Relaxed structures from a DFT study of a stack of MoS2, WS2 and WS2 (bottom to top) in AbA BcB CaC stacking; sites lettered from the bottom, anions in capitals, strained to a common lattice

They can include metastable forms, forms that only their symmetry keeps from distorting, and reference structures, such as a clean host or a free molecule. Many lattices were held, and may come from another functional.

A free-standing sheet (1 Mo, 6 S and 2 W atoms), relaxed in r2SCAN+rVV10:
9
Lattice="2.7476 -1.5863 0 2.7476 1.5863 0 0 0 30" pbc="T T F"
S 0 0 7.189
Mo 1.832 0 8.747
S 0 0 10.305
S 1.832 0 13.424
W 3.663 0 14.989
S 1.832 0 16.554
S 3.663 0 19.685
W 0 0 21.25
S 3.663 0 22.815

A free-standing sheet (1 Mo, 6 S and 2 W atoms), relaxed in rev-vdW-DF2:
9
Lattice="2.7435 -1.584 0 2.7435 1.584 0 0 0 30" pbc="T T F"
S 0 0 7.23
Mo 1.829 0 8.799
S 0 0 10.37
S 1.829 0 13.406
W 3.658 0 14.985
S 1.829 0 16.566
S 3.658 0 19.616
W 0 0 21.195
S 3.658 0 22.775

A free-standing sheet (1 Mo, 6 S and 2 W atoms), relaxed in optB86b-vdW:
9
Lattice="2.7419 -1.583 0 2.7419 1.583 0 0 0 30" pbc="T T F"
S 0 0 7.208
Mo 1.828 0 8.778
S 0 0 10.349
S 1.828 0 13.405
W 3.656 0 14.985
S 1.828 0 16.566
S 3.656 0 19.636
W 0 0 21.217
S 3.656 0 22.797

A free-standing sheet (1 Mo, 6 S and 2 W atoms), relaxed in LDA:
9
Lattice="2.7085 -1.5637 0 2.7085 1.5637 0 0 0 30" pbc="T T F"
S 0 0 7.386
Mo 1.806 0 8.94
S 0 0 10.496
S 1.806 0 13.414
W 3.611 0 14.981
S 1.806 0 16.549
S 3.611 0 19.488
W 0 0 21.055
S 3.611 0 22.621
